Relaxed crystal structures

Ba16Mn7VO32 (C2/m), relaxed in r2SCAN+U:
{"group": "C2/m", "cell": {"a": 14.342, "b": 11.202, "c": 10.682, "beta": 105.21}, "sites": [["Ba", "4i", 0.0178, 0, 0.3229], ["Ba", "4i", 0.2322, 0, 0.1796], ["Ba", "4i", 0.2654, 0, 0.8184], ["Ba", "4i", 0.4813, 0, 0.6748], ["Ba", "8j", 0.1082, 0.248, 0.9276], ["Ba", "8j", 0.1424, 0.25, 0.5715], ["Mn", "2a", 0, 0, 0], ["Mn", "4i", 0.2507, 0, 0.5014], ["Mn", "8j", 0.125, 0.2477, 0.25], ["V", "2b", 0, 0.5, 0], ["O", "4i", 0.1093, 0, 0.9272], ["O", "4i", 0.1396, 0, 0.5716], ["O", "4i", 0.3591, 0, 0.4253], ["O", "4i", 0.394, 0, 0.0708], ["O", "8j", 0.0156, 0.252, 0.3223], ["O", "8j", 0.0613, 0.3785, 0.1224], ["O", "8j", 0.0644, 0.13, 0.1286], ["O", "8j", 0.1865, 0.1276, 0.3726], ["O", "8j", 0.1894, 0.3786, 0.3785], ["O", "8j", 0.2346, 0.2519, 0.1763]]}

Ba16Mn7CrO32 (C2/m), relaxed in r2SCAN+U:
{"group": "C2/m", "cell": {"a": 14.327, "b": 11.208, "c": 10.681, "beta": 105.11}, "sites": [["Ba", "4i", 0.0176, 0, 0.323], ["Ba", "4i", 0.2318, 0, 0.1802], ["Ba", "4i", 0.2658, 0, 0.817], ["Ba", "4i", 0.48, 0, 0.6744], ["Ba", "8j", 0.1076, 0.2475, 0.928], ["Ba", "8j", 0.1424, 0.2501, 0.5714], ["Mn", "2a", 0, 0, 0], ["Mn", "4i", 0.2503, 0, 0.5006], ["Mn", "8j", 0.1247, 0.2482, 0.2493], ["Cr", "2b", 0, 0.5, 0], ["O", "4i", 0.1096, 0, 0.9275], ["O", "4i", 0.1394, 0, 0.5717], ["O", "4i", 0.3593, 0, 0.4248], ["O", "4i", 0.3978, 0, 0.0684], ["O", "8j", 0.0154, 0.252, 0.3222], ["O", "8j", 0.0624, 0.377, 0.1242], ["O", "8j", 0.0646, 0.1292, 0.1287], ["O", "8j", 0.1865, 0.1271, 0.3723], ["O", "8j", 0.1898, 0.3783, 0.3794], ["O", "8j", 0.2349, 0.2515, 0.1759]]}

Ba16Mn7CrO32 (C2/m), relaxed in r2SCANh:
{"group": "C2/m", "cell": {"a": 14.345, "b": 11.086, "c": 10.622, "beta": 105.77}, "sites": [["Ba", "4i", 0.0176, 0, 0.3222], ["Ba", "4i", 0.2322, 0, 0.1789], ["Ba", "4i", 0.2665, 0, 0.8202], ["Ba", "4i", 0.482, 0, 0.6766], ["Ba", "8j", 0.1077, 0.2483, 0.9281], ["Ba", "8j", 0.1423, 0.2499, 0.5717], ["Mn", "2a", 0, 0, 0], ["Mn", "4i", 0.2493, 0, 0.4986], ["Mn", "8j", 0.1248, 0.2514, 0.2495], ["Cr", "2b", 0, 0.5, 0], ["O", "4i", 0.1085, 0, 0.9277], ["O", "4i", 0.1421, 0, 0.5729], ["O", "4i", 0.3588, 0, 0.4283], ["O", "4i", 0.3943, 0, 0.0706], ["O", "8j", 0.0167, 0.2499, 0.3221], ["O", "8j", 0.0625, 0.1243, 0.1249], ["O", "8j", 0.0638, 0.3731, 0.1275], ["O", "8j", 0.1872, 0.3741, 0.3743], ["O", "8j", 0.1883, 0.1237, 0.3763], ["O", "8j", 0.2334, 0.2498, 0.1775]]}

Ba16Mn7VO32 (Cm), relaxed in r2SCANh:
{"group": "Cm", "cell": {"a": 14.286, "b": 11.205, "c": 10.671, "beta": 104.89}, "sites": [["Ba", "2a", 0, 0, 0], ["Ba", "2a", 0.0294, 0, 0.6345], ["Ba", "2a", 0.2435, 0, 0.4923], ["Ba", "2a", 0.2792, 0, 0.1363], ["Ba", "2a", 0.4923, 0, 0.9921], ["Ba", "2a", 0.5293, 0, 0.6342], ["Ba", "2a", 0.7421, 0, 0.4942], ["Ba", "2a", 0.7801, 0, 0.1473], ["Ba", "4b", 0.1192, 0.2487, 0.2442], ["Ba", "4b", 0.1522, 0.2457, 0.8847], ["Ba", "4b", 0.3681, 0.2456, 0.7404], ["Ba", "4b", 0.4041, 0.2508, 0.3873], ["Mn", "2a", 0.0124, 0, 0.3174], ["Mn", "2a", 0.2603, 0, 0.8127], ["Mn", "2a", 0.512, 0, 0.3158], ["Mn", "4b", 0.1364, 0.2524, 0.5652], ["Mn", "4b", 0.3884, 0.2461, 0.069], ["V", "2a", 0.7691, 0, 0.8313], ["O", "2a", 0.1198, 0, 0.2397], ["O", "2a", 0.1521, 0, 0.8897], ["O", "2a", 0.3717, 0, 0.7433], ["O", "2a", 0.4035, 0, 0.3866], ["O", "2a", 0.6203, 0, 0.2424], ["O", "2a", 0.6542, 0, 0.8761], ["O", "2a", 0.86, 0, 0.7391], ["O", "2a", 0.9007, 0, 0.3866], ["O", "4b", 0.0262, 0.2469, 0.6377], ["O", "4b", 0.0715, 0.1203, 0.4354], ["O", "4b", 0.0765, 0.3679, 0.4451], ["O", "4b", 0.1957, 0.3667, 0.6845], ["O", "4b", 0.2007, 0.1199, 0.6941], ["O", "4b", 0.2456, 0.2473, 0.4918], ["O", "4b", 0.2765, 0.2523, 0.1349], ["O", "4b", 0.3201, 0.3825, 0.9332], ["O", "4b", 0.3244, 0.1274, 0.9407], ["O", "4b", 0.4465, 0.1305, 0.1838], ["O", "4b", 0.4468, 0.3749, 0.1861], ["O", "4b", 0.494, 0.2525, 0.9894]]}

Ba16Mn7GaO32 (C2/m), relaxed in r2SCAN+U:
{"group": "C2/m", "cell": {"a": 14.314, "b": 11.204, "c": 10.675, "beta": 105.06}, "sites": [["Ba", "4i", 0.0177, 0, 0.3222], ["Ba", "4i", 0.2333, 0, 0.1784], ["Ba", "4i", 0.2672, 0, 0.8212], ["Ba", "4i", 0.4823, 0, 0.6778], ["Ba", "8j", 0.1075, 0.2491, 0.9282], ["Ba", "8j", 0.1422, 0.2499, 0.5717], ["Mn", "2a", 0, 0, 0], ["Mn", "4i", 0.2491, 0, 0.4979], ["Mn", "8j", 0.1251, 0.2513, 0.2498], ["Ga", "2b", 0, 0.5, 0], ["O", "4i", 0.1095, 0, 0.9267], ["O", "4i", 0.1414, 0, 0.5745], ["O", "4i", 0.3607, 0, 0.4286], ["O", "4i", 0.392, 0, 0.0721], ["O", "8j", 0.0161, 0.2481, 0.3242], ["O", "8j", 0.0627, 0.1232, 0.1249], ["O", "8j", 0.066, 0.3674, 0.1318], ["O", "8j", 0.1868, 0.3726, 0.3735], ["O", "8j", 0.1899, 0.1214, 0.3792], ["O", "8j", 0.2355, 0.2482, 0.1779]]}

Ba16LaMn7O32 (C2/m), relaxed in r2SCAN+U:
{"group": "C2/m", "cell": {"a": 14.406, "b": 11.355, "c": 10.8, "beta": 104.67}, "sites": [["Ba", "4i", 0.0208, 0, 0.3319], ["Ba", "4i", 0.2382, 0, 0.1892], ["Ba", "4i", 0.2702, 0, 0.8173], ["Ba", "4i", 0.4806, 0, 0.6757], ["Ba", "8j", 0.1094, 0.2614, 0.9275], ["Ba", "8j", 0.1424, 0.25, 0.5718], ["La", "2a", 0, 0, 0], ["Mn", "2b", 0, 0.5, 0], ["Mn", "4i", 0.2512, 0, 0.5027], ["Mn", "8j", 0.1274, 0.2523, 0.2555], ["O", "4i", 0.1281, 0, 0.9162], ["O", "4i", 0.1382, 0, 0.5692], ["O", "4i", 0.3577, 0, 0.4244], ["O", "4i", 0.3904, 0, 0.0747], ["O", "8j", 0.0173, 0.2546, 0.3269], ["O", "8j", 0.0621, 0.3785, 0.1249], ["O", "8j", 0.07, 0.1415, 0.1415], ["O", "8j", 0.1869, 0.1292, 0.3748], ["O", "8j", 0.1907, 0.3804, 0.382], ["O", "8j", 0.2366, 0.2526, 0.1808]]}

Ba16Mn7ZrO32 (C2/m), relaxed in r2SCAN+U:
{"group": "C2/m", "cell": {"a": 14.431, "b": 11.199, "c": 10.719, "beta": 105.55}, "sites": [["Ba", "4i", 0.019, 0, 0.3232], ["Ba", "4i", 0.2321, 0, 0.1802], ["Ba", "4i", 0.2631, 0, 0.8168], ["Ba", "4i", 0.4823, 0, 0.6722], ["Ba", "8j", 0.1097, 0.2441, 0.927], ["Ba", "8j", 0.1427, 0.2499, 0.5715], ["Mn", "2a", 0, 0, 0], ["Mn", "4i", 0.2495, 0, 0.4988], ["Mn", "8j", 0.1255, 0.2497, 0.2515], ["Zr", "2b", 0, 0.5, 0], ["O", "4i", 0.1086, 0, 0.9263], ["O", "4i", 0.1417, 0, 0.5738], ["O", "4i", 0.3599, 0, 0.4293], ["O", "4i", 0.3824, 0, 0.0776], ["O", "8j", 0.0164, 0.2487, 0.3235], ["O", "8j", 0.0623, 0.1241, 0.125], ["O", "8j", 0.0656, 0.3678, 0.132], ["O", "8j", 0.1868, 0.3735, 0.3741], ["O", "8j", 0.1891, 0.123, 0.3787], ["O", "8j", 0.2342, 0.2499, 0.1785]]}

Ba16Mn7SnO32 (C2/m), relaxed in r2SCAN+U:
{"group": "C2/m", "cell": {"a": 14.386, "b": 11.207, "c": 10.705, "beta": 105.33}, "sites": [["Ba", "4i", 0.0185, 0, 0.3231], ["Ba", "4i", 0.2327, 0, 0.1795], ["Ba", "4i", 0.2639, 0, 0.8166], ["Ba", "4i", 0.4814, 0, 0.6727], ["Ba", "8j", 0.1089, 0.2444, 0.9273], ["Ba", "8j", 0.1423, 0.2499, 0.5716], ["Mn", "2a", 0, 0, 0], ["Mn", "4i", 0.2493, 0, 0.4983], ["Mn", "8j", 0.1257, 0.2494, 0.2515], ["Sn", "2b", 0, 0.5, 0], ["O", "4i", 0.1091, 0, 0.9264], ["O", "4i", 0.1415, 0, 0.5735], ["O", "4i", 0.3601, 0, 0.4285], ["O", "4i", 0.3857, 0, 0.0758], ["O", "8j", 0.0165, 0.2483, 0.324], ["O", "8j", 0.0626, 0.1236, 0.1251], ["O", "8j", 0.0657, 0.368, 0.1317], ["O", "8j", 0.1872, 0.3734, 0.3747], ["O", "8j", 0.189, 0.1228, 0.3777], ["O", "8j", 0.235, 0.2491, 0.1784]]}

Ba16Mn7TiO32 (C2/m), relaxed in r2SCAN+U:
{"group": "C2/m", "cell": {"a": 14.394, "b": 11.143, "c": 10.673, "beta": 105.67}, "sites": [["Ba", "4i", 0.018, 0, 0.3226], ["Ba", "4i", 0.2325, 0, 0.1792], ["Ba", "4i", 0.2653, 0, 0.8198], ["Ba", "4i", 0.4826, 0, 0.6754], ["Ba", "8j", 0.1087, 0.2474, 0.9275], ["Ba", "8j", 0.1424, 0.2499, 0.5716], ["Mn", "2a", 0, 0, 0], ["Mn", "4i", 0.2496, 0, 0.499], ["Mn", "8j", 0.1249, 0.2508, 0.2499], ["Ti", "2b", 0, 0.5, 0], ["O", "4i", 0.1089, 0, 0.927], ["O", "4i", 0.1414, 0, 0.5734], ["O", "4i", 0.3595, 0, 0.4283], ["O", "4i", 0.3901, 0, 0.0731], ["O", "8j", 0.0161, 0.2497, 0.3226], ["O", "8j", 0.0624, 0.1246, 0.1249], ["O", "8j", 0.0638, 0.3721, 0.1277], ["O", "8j", 0.1869, 0.3742, 0.3739], ["O", "8j", 0.1885, 0.1238, 0.377], ["O", "8j", 0.234, 0.2501, 0.1773]]}

Ba16Mn7GeO32 (C2/m), relaxed in r2SCAN+U:
{"group": "C2/m", "cell": {"a": 14.348, "b": 11.152, "c": 10.66, "beta": 105.45}, "sites": [["Ba", "4i", 0.0176, 0, 0.3225], ["Ba", "4i", 0.233, 0, 0.1787], ["Ba", "4i", 0.2659, 0, 0.8192], ["Ba", "4i", 0.4817, 0, 0.6757], ["Ba", "8j", 0.1079, 0.2475, 0.9278], ["Ba", "8j", 0.1421, 0.2498, 0.5717], ["Mn", "2a", 0, 0, 0], ["Mn", "4i", 0.2493, 0, 0.4984], ["Mn", "8j", 0.1249, 0.2509, 0.2497], ["Ge", "2b", 0, 0.5, 0], ["O", "4i", 0.1095, 0, 0.9271], ["O", "4i", 0.1411, 0, 0.5731], ["O", "4i", 0.3598, 0, 0.4273], ["O", "4i", 0.3962, 0, 0.0694], ["O", "8j", 0.016, 0.2495, 0.3229], ["O", "8j", 0.0628, 0.1241, 0.1249], ["O", "8j", 0.0638, 0.3724, 0.1272], ["O", "8j", 0.1871, 0.374, 0.3742], ["O", "8j", 0.1886, 0.1233, 0.3763], ["O", "8j", 0.2347, 0.2494, 0.1771]]}
